Relaxed surfaces of InF5H2 (P21/m)

Miller indices refer to the conventional cell with roughly a = 7.9 Å, b = 7.9 Å, c = 6.6 Å, beta = 107.2°. A slab's termination, or an adsorbate's site, needn't be the most stable one. Unless it was free, the lattice is the bulk crystal's, which may come from another functional.

A (001) slab (40 F, 16 H and 8 In atoms), relaxed in r2SCAN+rVV10:
64
Lattice="8.1171 0 0 0 8.1368 0 0 0 27.2159" pbc="T T F"
F 2.545 6.103 7.535
F 7.551 6.103 7.809
H 2.162 5.158 8.031
H 2.162 7.047 8.031
H 6.979 5.165 8.134
H 6.979 7.041 8.134
F 6.401 4.265 8.502
F 6.401 7.94 8.502
F 1.81 4.211 8.562
F 1.81 7.994 8.562
F 5.713 2.034 10.38
F 4.068 4.445 10.401
F 4.068 7.76 10.401
In 6.102 0.002 10.549
In 6.102 4.066 10.549
F 2.437 2.034 10.562
In 2.035 4.069 10.621
In 2.035 8.136 10.621
F 1.672 6.103 10.721
F 6.469 6.103 10.681
F 0.01 0.413 10.786
F 0.01 3.655 10.786
F 5.92 0.166 12.604
F 5.92 3.902 12.604
F 2.186 0.119 12.692
F 2.186 3.95 12.692
H 2.13 1.076 13.296
H 5.991 1.095 13.261
H 2.13 2.992 13.296
H 5.991 2.974 13.261
F 4.085 6.103 13.318
F 8.063 6.103 13.301
F 2.074 2.034 13.915
F 6.051 2.034 13.898
H 8.006 5.145 13.92
H 8.006 7.06 13.92
H 4.146 5.163 13.955
H 4.146 7.042 13.955
F 7.95 4.187 14.524
F 7.95 8.018 14.524
F 4.216 4.235 14.612
F 4.216 7.97 14.612
F 2.01 4.482 16.43
F 2.01 7.724 16.43
F 0.347 2.034 16.495
F 3.667 2.034 16.535
In 8.101 0.001 16.595
In 8.101 4.067 16.595
In 4.034 4.07 16.667
F 7.7 6.103 16.654
In 4.034 8.135 16.667
F 6.068 0.376 16.815
F 6.068 3.692 16.815
F 4.423 6.103 16.836
F 0.209 0.142 18.654
F 3.735 0.197 18.714
F 0.209 3.926 18.654
F 3.735 3.872 18.714
H 3.157 1.096 19.081
H 3.157 2.972 19.081
H 7.975 1.09 19.185
H 7.975 2.978 19.185
F 2.586 2.034 19.407
F 7.591 2.034 19.681

A (001) slab (60 F, 24 H and 12 In atoms), relaxed in r2SCAN+rVV10 with the first 44 atoms held:
96
Lattice="8.1171 0 0 0 8.1368 0 0 0 33.4735" pbc="T T F"
H 2.041 1.083 13.168
H 6.066 1.084 13.173
H 2.041 2.986 13.168
H 6.066 2.984 13.173
F 4.057 6.103 13.428
F 8.112 6.103 13.433
F 2.024 2.034 13.783
F 6.079 2.034 13.788
H 4.07 5.153 14.043
H 8.096 5.151 14.047
H 4.07 7.052 14.043
H 8.096 7.054 14.047
F 4.083 4.21 14.665
F 8.08 4.206 14.663
F 4.083 7.995 14.665
F 8.08 7.999 14.663
In 4.052 0 16.737
In 8.11 0 16.737
F 0.377 2.034 16.677
F 3.668 2.034 16.671
In 4.052 4.068 16.737
In 8.11 4.068 16.737
F 2.022 4.461 16.711
F 2.022 7.744 16.711
F 6.081 0.393 16.762
F 6.081 3.676 16.762
F 4.435 6.103 16.802
F 7.727 6.103 16.796
F 0.023 0.138 18.811
F 4.021 0.142 18.809
F 0.023 3.931 18.811
F 4.021 3.927 18.809
H 0.008 1.083 19.426
H 4.033 1.084 19.43
H 0.008 2.986 19.426
H 4.033 2.984 19.43
F 2.025 6.103 19.685
F 6.079 6.103 19.69
F 4.046 2.034 20.046
F 8.109 2.034 20.041
H 2.038 5.153 20.301
H 6.063 5.151 20.305
H 2.038 7.052 20.301
H 6.063 7.054 20.305
F 2.547 6.103 7.402
F 7.451 6.103 7.735
H 2.195 5.154 7.912
H 2.195 7.051 7.912
H 6.88 5.167 8.068
H 6.88 7.038 8.068
F 1.874 4.199 8.448
F 6.301 4.272 8.447
F 6.301 7.933 8.447
F 1.874 8.006 8.448
F 5.68 2.034 10.41
F 4.059 4.461 10.4
F 4.059 7.744 10.4
F 2.44 2.034 10.47
In 2.022 4.069 10.513
In 6.091 4.071 10.507
In 2.022 8.136 10.513
In 6.091 8.134 10.507
F 8.116 0.44 10.617
F 8.116 3.629 10.617
F 1.636 6.103 10.586
F 6.489 6.103 10.629
F 2.087 0.108 12.584
F 6.019 0.118 12.575
F 2.087 3.961 12.584
F 6.019 3.951 12.575
F 2.084 4.186 20.899
F 6.017 4.176 20.89
F 2.084 8.019 20.899
F 6.017 8.029 20.89
F 1.615 2.034 22.845
F 6.468 2.034 22.887
F 8.105 4.508 22.857
F 8.105 7.697 22.857
In 2.012 0.003 22.966
In 6.082 0.001 22.96
In 2.012 4.066 22.966
In 6.082 4.068 22.96
F 5.663 6.103 23.003
F 4.044 0.393 23.074
F 4.044 3.675 23.074
F 2.423 6.103 23.064
F 6.229 0.131 25.025
F 1.803 0.204 25.026
F 1.803 3.865 25.026
F 6.229 3.937 25.025
H 1.224 1.099 25.406
H 1.224 2.969 25.406
H 5.908 1.086 25.561
H 5.908 2.982 25.561
F 0.652 2.034 25.739
F 5.556 2.034 26.072
